Relaxed surfaces of PbGe51 (P1)

Miller indices refer to the conventional cell with roughly a = 10.6 Å, b = 10.6 Å, c = 10.6 Å, alpha = 85.9°, beta = 85.9°, gamma = 85.9°. A slab's termination, or an adsorbate's site, needn't be the most stable one. Unless it was free, the lattice is the bulk crystal's, which may come from another functional.

A (111) slab (102 Ge and 2 Pb atoms), relaxed in r2SCAN with the first 52 atoms held:
104
Lattice="14.5403 0 0 -7.1111 12.8692 0 0 0 26.247" pbc="T T F"
Ge 6.736 2.378 10.873
Ge 9.483 5.187 10.968
Ge 5.742 6.293 10.987
Ge 0.038 0.269 11.103
Ge 10.759 1.382 11.074
Ge 2.92 3.078 11.09
Ge -0.994 4.216 11.111
Ge -2.287 8.023 11.133
Ge 8.502 9.22 11.069
Ge 4.597 10.266 11.1
Ge -3.177 12.09 11.114
Ge 1.943 6.924 11.154
Ge 0.783 11.416 11.476
Ge 6.118 0.185 11.815
Ge 8.962 2.932 11.778
Ge 5.119 4.009 11.773
Ge -2.839 5.74 11.808
Ge 7.961 6.923 11.835
Ge 4.087 7.927 11.823
Ge 2.288 0.853 11.95
Ge 12.992 1.973 11.941
Ge 1.309 4.676 11.946
Ge -3.787 9.815 11.884
Ge 6.859 10.869 11.891
Ge 3.092 12.041 11.925
Pb -0.081 7.879 12.599
Ge 0.447 10.144 13.648
Ge 8.955 2.992 14.248
Ge 5.108 4.101 14.243
Ge 6.096 0.266 14.274
Ge -2.79 5.777 14.262
Ge 7.965 6.957 14.285
Ge 4.036 8.01 14.262
Ge -3.704 9.852 14.316
Ge 6.914 10.884 14.339
Ge 2.285 0.929 14.426
Ge 12.99 2.02 14.416
Ge 1.253 4.739 14.434
Ge 3.145 12.09 14.359
Ge -0.501 6.383 14.861
Ge 2.481 9.822 14.968
Ge -1.508 10.832 14.963
Ge 8.408 0.744 15.06
Ge 4.48 1.87 15.102
Ge 11.186 3.571 15.108
Ge 7.361 4.69 15.081
Ge 3.45 5.732 15.069
Ge 10.236 7.548 15.083
Ge 6.303 8.604 15.1
Ge -5.367 11.479 15.152
Ge 5.367 12.622 15.171
Ge 0.661 2.524 15.405
Ge 11.236 3.532 7.342
Ge 7.358 4.579 7.28
Ge 3.417 5.543 7.429
Ge -5.371 11.449 7.363
Ge 2.252 9.481 7.623
Ge -1.417 10.503 7.635
Ge 4.499 1.442 8.294
Ge 0.641 2.523 8.294
Ge 10.197 7.401 8.314
Ge 6.296 8.403 8.289
Ge 5.208 12.424 8.31
Ge 6.805 2.315 8.372
Ge -0.377 6.464 8.402
Ge 8.373 0.397 8.488
Ge 9.536 5.024 8.471
Ge 5.663 6.035 8.464
Ge 0.161 0.118 8.596
Ge 10.665 1.354 8.568
Ge 2.94 3.317 8.561
Ge -1.185 4.137 8.595
Ge -2.051 8.258 8.634
Ge 8.587 9.262 8.561
Ge 4.498 10.082 8.602
Ge -3.234 11.946 8.624
Ge 1.95 7.178 8.66
Ge 0.664 10.859 9
Ge -0.351 6.938 17.32
Ge 2.368 9.456 17.475
Ge -1.435 10.486 17.465
Ge 8.33 0.908 17.575
Ge 4.708 1.811 17.609
Ge 11.204 3.824 17.608
Ge 7.381 4.663 17.571
Ge 3.595 5.865 17.563
Ge 10.382 7.486 17.585
Ge 6.344 8.472 17.62
Ge -0.967 4.566 17.721
Ge -5.392 11.616 17.666
Ge 5.361 12.606 17.671
Ge 8.687 9.214 17.84
Ge 4.659 10.257 17.806
Ge 0.837 11.346 17.784
Ge 10.71 1.415 17.87
Ge 0.644 2.715 17.879
Ge 2.958 3.513 17.872
Ge -3.046 12.288 17.854
Ge 1.776 7.278 18.604
Ge -2.006 8.304 18.624
Ge 9.538 5.365 18.662
Ge 5.797 6.252 18.703
Ge 6.817 2.51 18.791
Pb 0.105 0.338 19.321

A (011) slab (102 Ge and 2 Pb atoms), relaxed in r2SCAN with the first 45 atoms held:
104
Lattice="10.6059 0 0 -0.1173 14.5398 0 0 0 29.6807" pbc="T T F"
Ge 1.785 12.953 11.525
Ge 7.321 5.705 11.657
Ge 2.792 4.38 11.842
Ge 1.416 9.151 12.041
Ge 6.48 1.664 12.113
Ge 7.808 11.74 12.11
Ge 1.899 0.632 12.582
Ge 0.563 4.914 12.691
Ge 7.503 7.918 12.748
Ge 5.508 12.349 12.783
Ge 6.523 3.895 13.148
Ge 1.008 11.292 13.181
Ge 5.149 8.492 13.322
Ge 10.209 1.155 13.367
Ge 5.648 0.063 13.806
Ge 4.253 4.441 13.815
Pb 1.551 7.128 13.769
Ge 9.312 11.784 14.026
Ge 10.214 3.406 14.376
Ge 4.727 10.685 14.428
Ge 3.358 0.649 14.549
Ge 4.115 6.729 14.659
Ge 8.657 7.964 15.024
Ge 9.294 14.045 15.022
Ge 7.933 3.999 15.145
Ge 2.422 11.253 15.17
Ge 3.355 2.919 15.543
Ge 7.125 0.095 15.773
Ge 8.414 10.271 15.759
Ge 0.382 7.647 15.977
Ge 2.44 13.52 16.196
Ge 1.054 3.501 16.331
Ge 7.575 6.18 16.287
Ge 6.137 10.809 16.425
Ge 7.157 2.345 16.8
Ge 1.423 9.69 16.831
Ge 5.255 6.779 16.87
Ge 0.162 14.112 16.976
Ge 0.65 5.694 17.44
Ge 4.861 2.96 17.467
Ge 6.176 13.042 17.473
Ge 9.852 10.336 17.724
Ge 5.347 9.005 17.926
Ge 0.282 1.831 17.984
Ge 3.884 13.578 18.174
Ge 8.721 5.958 7.147
Ge 2.914 4.242 7.288
Ge 8.056 11.231 7.255
Ge 8.487 1.06 7.654
Ge 7.804 3.49 7.861
Ge 0.28 0.633 8.236
Ge 2.124 9.329 8.315
Ge 2.071 6.596 8.409
Ge 7.036 7.24 8.392
Ge -0.032 10.761 8.374
Ge 7.192 13.427 8.46
Ge 5.326 3.598 8.591
Ge 4.712 14.007 8.725
Ge 6.724 9.693 8.839
Ge 1.421 2.698 8.882
Ge 10.257 6.668 9.083
Ge 4.27 10.19 9.554
Ge 0.264 12.994 9.597
Ge 9.499 2.738 9.738
Ge 5.688 5.735 9.772
Ge 5.069 1.581 10.069
Ge 10.353 8.951 10.198
Ge 3.42 6.368 10.461
Ge 8.601 13.397 10.476
Ge 4.131 12.482 10.668
Ge 2.804 2.143 10.847
Ge 9.585 5.109 10.858
Ge 8.058 9.551 11
Ge 3.715 8.632 11.346
Ge 8.751 1.095 11.45
Ge 8.987 6.11 18.26
Ge 4.623 5.154 18.564
Ge 3.058 9.591 18.624
Ge 9.955 12.575 18.729
Ge 8.578 2.412 18.878
Ge 4.035 1.31 19.104
Ge 9.223 8.381 19.136
Ge 2.343 5.857 19.304
Ge 7.649 12.974 19.483
Ge 6.966 9.027 19.833
Ge 3.2 11.764 19.778
Ge 1.754 1.886 19.962
Ge 8.379 4.629 20.109
Ge 7.305 0.741 20.174
Ge 2.47 8.093 20.461
Ge 5.888 5.126 20.737
Ge 0.714 11.919 20.665
Ge 2.08 4.089 21.107
Ge 0.041 8.185 21.14
Ge 7.252 11.121 21.096
Ge 5.567 7.577 21.206
Ge 5.206 1.233 21.342
Ge 10.554 5.497 21.275
Ge 4.75 11.42 21.748
Pb 1.899 14.179 21.656
Ge 4.536 3.632 22.322
Ge 9.784 10.501 22.276
Ge 3.93 8.92 22.454
Ge 4.377 13.793 22.901

A (1-10) slab (102 Ge and 2 Pb atoms), relaxed in r2SCAN with the first 48 atoms held:
104
Lattice="10.628 0 0 -1.2177 15.2598 0 0 0 29.3016" pbc="T T F"
Ge 0.662 0.719 11.448
Ge 0.912 14.011 11.444
Ge 3.228 7.671 11.641
Ge 1.69 9.592 11.646
Ge 7.507 1.803 11.815
Ge 7.764 15.107 11.8
Ge -0.402 8.438 12.139
Ge 3.705 3.027 12.342
Ge 5.2 1.086 12.364
Ge 8.537 10.316 12.502
Ge -0.103 4.291 12.718
Ge 1.424 2.399 13.038
Ge 6.178 9.765 13.021
Ge 4.644 11.71 13.032
Ge 8.287 3.495 13.465
Ge 6.74 5.384 13.458
Ge 0.609 6.514 13.451
Ge 2.341 11.021 13.574
Ge 0.885 12.987 13.647
Ge 3.017 6.706 13.888
Ge 4.431 4.691 13.998
Ge 9.225 12.125 14.042
Ge 7.704 14.078 14.028
Ge 5.144 0.105 14.637
Ge 5.411 13.403 14.664
Ge 1.325 1.366 15.259
Ge 6.015 8.79 15.307
Ge 1.633 14.682 15.265
Ge 7.368 6.756 15.4
Pb 10.013 6.96 15.645
Ge 9.662 0.517 15.658
Ge 8.22 2.493 15.74
Ge 3.702 8.094 15.838
Ge 2.27 10.062 15.859
Ge 5.917 1.791 16.277
Ge 4.374 3.723 16.296
Ge 9.081 11.128 16.269
Ge 0.051 9.337 16.616
Ge 2.052 3.102 16.852
Ge 5.352 12.43 16.942
Ge 6.804 10.458 16.954
Ge 0.415 4.943 17.194
Ge 3.052 11.728 17.502
Ge 1.556 13.663 17.494
Ge 8.909 3.868 17.702
Ge 7.337 5.8 17.673
Ge -0.757 12.794 17.844
Ge 8.412 14.744 17.86
Ge 5.401 6.847 7.561
Ge 9.373 7.712 7.824
Ge 6.609 13.955 7.766
Ge 3.041 7.253 8.191
Pb 9.353 14.48 8.153
Ge 4.36 0.097 8.296
Ge 9.823 3.586 8.35
Ge 1.065 8.686 8.301
Ge 6.731 0.812 8.504
Ge 4.196 11.42 8.551
Ge 7.991 9.514 8.795
Ge 5.508 9.183 8.893
Ge 3.081 2.046 9.032
Ge 0.679 1.698 9.147
Ge 6.022 4.936 9.383
Ge 1.901 10.737 9.415
Ge 7.636 2.917 9.452
Ge 0.108 12.488 9.642
Ge 3.823 4.096 10.107
Ge 2.21 5.945 10.122
Ge 6.992 13.358 10.219
Ge -0.112 4.995 10.308
Ge 8.596 11.417 10.282
Ge 9.166 7.103 10.365
Ge 4.674 12.612 10.731
Ge 3.214 14.64 10.745
Ge 6.91 6.362 11.184
Ge 5.507 8.327 11.181
Ge 5.056 5.144 18.137
Ge 3.662 7.153 18.124
Ge 5.802 0.777 18.531
Ge 6.145 14.131 18.549
Ge 1.381 6.573 18.869
Ge -0.03 8.59 18.974
Ge 3.521 0.066 19.117
Ge 2.026 2.082 19.122
Ge 8.287 7.666 19.185
Ge 6.729 9.59 19.233
Ge -0.061 0.861 19.67
Ge 2.863 10.499 19.796
Ge 4.594 8.578 19.918
Ge 6.481 2.584 20.042
Ge 8.925 2.801 20.046
Ge -0.855 11.919 20.194
Ge 4.833 4.383 20.478
Ge 5.933 12.658 20.476
Ge 0.972 4.922 20.567
Ge 3.517 12.641 20.824
Ge 0.656 10.011 20.924
Ge -0.082 14.147 20.896
Ge 7.644 6.177 20.975
Ge 2.655 3.253 21.243
Ge 7.612 11.014 21.188
Ge 2.281 14.714 21.58
Ge 5.333 6.626 21.726
Ge 9.438 4.558 21.758

A (10-1) slab (102 Ge and 2 Pb atoms), relaxed in r2SCAN with the first 44 atoms held:
104
Lattice="10.7281 0 0 1.0904 15.2809 0 0 0 29.0768" pbc="T T F"
Ge 2.867 1.724 11.644
Ge 4.447 3.593 11.668
Ge 8.735 9.436 11.753
Ge 10.267 11.326 11.808
Ge 1.835 10.405 12.084
Ge 3.309 12.374 12.242
Ge 6.74 2.941 12.302
Ge 8.244 4.908 12.306
Ge 1.553 6.243 12.673
Ge 5.597 11.703 12.835
Ge 7.084 13.65 12.854
Ge 10.559 4.391 13.008
Ge 3.662 5.207 13.309
Ge 5.179 7.111 13.339
Ge 9.363 12.924 13.506
Ge 2.1 8.525 13.641
Ge 10.836 14.872 13.591
Ge 2.831 0.667 13.872
Ge 2.408 13.993 13.912
Ge 7.407 6.439 14.018
Ge 8.569 8.567 14.042
Ge 6.21 15.263 14.519
Ge 6.618 1.933 14.558
Ge 4.152 8.606 14.971
Ge 5.4 10.715 15.086
Ge 8.908 1.258 15.207
Ge 10.423 3.218 15.186
Pb 10.9 8.623 15.309
Ge 1.993 2.332 15.497
Ge 3.463 4.272 15.586
Ge 7.651 10.06 15.746
Ge 9.174 11.986 15.785
Ge 2.3 12.897 16.119
Ge 5.735 3.541 16.223
Ge 7.248 5.466 16.283
Ge 11.351 11.087 16.429
Ge 4.596 12.291 16.783
Ge 6.099 14.253 16.774
Ge 9.529 4.757 16.927
Ge 11.023 6.681 17.128
Ge 4.042 7.751 17.307
Ge 8.858 0.199 17.432
Ge 2.579 5.798 17.36
Ge 8.382 13.6 17.418
Pb 0.461 1.047 7.333
Ge 6.609 8.737 7.509
Ge 2.521 9.619 7.714
Ge 3.209 1.387 8.077
Ge 7.522 1.946 8.141
Ge 8.95 9.119 8.215
Ge 2.01 5.479 8.341
Ge 10.927 10.543 8.311
Ge 5.16 2.834 8.387
Ge 7.836 13.167 8.524
Ge 3.922 11.399 8.715
Ge 8.887 3.86 8.9
Ge 6.425 11.015 8.904
Ge 0.624 3.449 9.01
Ge 5.948 6.823 9.29
Ge 4.262 4.879 9.398
Ge 11.737 14.414 9.458
Ge 10.063 12.504 9.564
Ge 3.212 13.409 10.018
Ge 3.723 0.017 10.056
Ge 8.123 5.905 10.054
Ge 9.721 7.771 10.149
Ge 1.34 6.912 10.292
Ge 2.737 9.008 10.261
Ge 7.137 14.542 10.542
Ge 7.536 1.278 10.645
Ge 5.007 8.184 11.113
Ge 6.443 10.13 11.182
Ge 9.846 0.596 11.325
Ge 0.566 2.625 11.346
Ge 1.903 1.357 17.726
Ge 1.551 14.633 17.78
Ge 6.363 7.081 17.886
Ge 7.836 9.004 17.978
Ge 4.209 0.688 18.347
Ge 5.719 2.659 18.531
Ge 10.116 8.231 18.841
Ge 11.439 10.398 18.828
Ge 3.032 9.398 18.921
Ge 4.684 11.193 18.992
Ge 7.991 1.805 19.108
Ge 9.632 3.672 19.177
Ge 2.825 4.648 19.598
Ge 1.193 2.712 19.674
Ge 8.399 12.467 19.719
Ge 6.876 10.378 19.793
Ge 3.726 13.141 20.075
Ge 6.41 6.176 20.164
Ge 1.453 14.051 20.223
Ge 8.911 5.748 20.382
Ge 5.066 4.003 20.582
Ge 7.376 14.538 20.714
Ge 4.929 15.131 20.692
Ge 1.905 6.619 20.805
Ge 10.709 11.95 20.768
Ge 3.858 8.073 20.853
Ge 8.236 0.594 21.271
Ge 10.301 7.541 21.368
Ge 1.398 0.871 21.538
Ge 6.198 8.452 21.56

A (1-11) slab (102 Ge and 2 Pb atoms), relaxed in r2SCAN with the first 37 atoms held:
104
Lattice="14.7032 0 0 7.0003 13.614 0 0 0 26.5871" pbc="T T F"
Ge 8.943 3.945 11.111
Ge 4.605 6.947 11.35
Ge 13.07 7.952 11.535
Ge 9.14 10.391 11.493
Ge 6.726 0.41 11.569
Ge 17.656 11.355 11.611
Ge 15.152 1.248 11.776
Ge 11.236 3.872 11.942
Ge 4.45 4.625 12.101
Ge 15.354 7.327 12.246
Ge 9.183 8.044 12.277
Ge 19.894 10.785 12.484
Ge 13.651 11.805 12.612
Ge 2.677 0.682 12.671
Ge 11.317 1.54 12.722
Ge 7.992 2.187 12.676
Ge 15.315 5.013 13.03
Ge 5.177 8.452 13.228
Ge 11.413 7.659 13.286
Ge 9.703 11.94 13.33
Ge 15.907 11.145 13.359
Ge 13.502 0.965 13.596
Pb 6.265 3.684 13.809
Ge 2.789 4.41 13.911
Ge 11.448 5.307 13.963
Ge 7.446 7.832 13.984
Ge 15.934 8.822 14.136
Ge 11.929 11.541 14.338
Ge 9.539 1.391 14.408
Ge 20.459 12.271 14.375
Ge 2.871 2.063 14.737
Ge 13.673 4.729 14.851
Ge 18.18 8.265 15.023
Ge 7.458 5.676 15.093
Ge 11.985 9.198 15.119
Ge 8.038 11.641 15.078
Ge 16.428 12.677 15.209
Ge 5.49 0.415 7.226
Pb 13.816 8.014 7.233
Ge 10.077 3.977 7.394
Ge 18.737 10.837 7.9
Ge 11.123 8.504 8.078
Ge 5.987 2.928 8.24
Ge 17.117 5.82 8.17
Ge 4.945 5.2 8.271
Ge 14.244 12.645 8.35
Ge 11.729 2.551 8.541
Ge 1.729 0.898 8.679
Ge 10.251 6.288 8.762
Ge 14.717 10.254 8.823
Ge 12.219 0.015 8.881
Ge 10.838 13.121 8.922
Ge 8.415 2.879 8.973
Ge 5.754 9.514 9.115
Ge 2.033 3.486 9.237
Ge 12.725 6.611 9.486
Ge 6.27 7.026 9.519
Ge 8.509 0.525 9.743
Ge 17.106 9.882 9.666
Ge 10.837 10.596 9.669
Ge 21.508 13.445 9.848
Ge 12.89 4.121 10.076
Ge 4.29 3.174 10.155
Ge 17.077 7.403 10.335
Ge 8.515 6.386 10.543
Ge 13.086 10.298 10.73
Ge 6.916 11.061 10.654
Ge 10.687 0.069 10.831
Ge 4.418 0.865 10.945
Ge 15.073 3.575 11.05
Ge 5.183 1.842 15.616
Ge 13.683 2.414 15.56
Ge 9.764 5.16 15.686
Ge 3.414 5.93 15.783
Ge 14.183 8.477 15.937
Ge 8.113 9.281 15.852
Ge 18.676 12.166 16.213
Ge 12.592 13.045 16.184
Ge 9.738 2.836 16.377
Ge 1.146 1.965 16.548
Ge 14.233 6.119 16.791
Ge 5.618 5.456 16.856
Ge 10.319 8.909 16.995
Ge 18.659 9.713 17.001
Ge 8.502 13.145 17.009
Ge 14.896 12.518 17.153
Ge 12.064 2.739 17.378
Ge 15.377 10.003 17.44
Ge 5.933 3.108 17.676
Ge 16.561 5.905 17.68
Ge 10.415 6.41 17.707
Ge 6.415 9.234 17.719
Ge 11.101 0.522 17.82
Ge 10.804 13.014 17.896
Ge 3.872 2.018 18.334
Ge 6.994 6.855 18.272
Ge 8.289 2.815 18.37
Ge 8.087 11.052 18.361
Ge 12.538 5.183 18.464
Ge 1.749 3.347 18.586
Ge 17.013 8.576 18.643
Ge 10.451 10.615 19.02
Ge 8.895 0.349 19.095
Ge 8.717 5.426 19.373
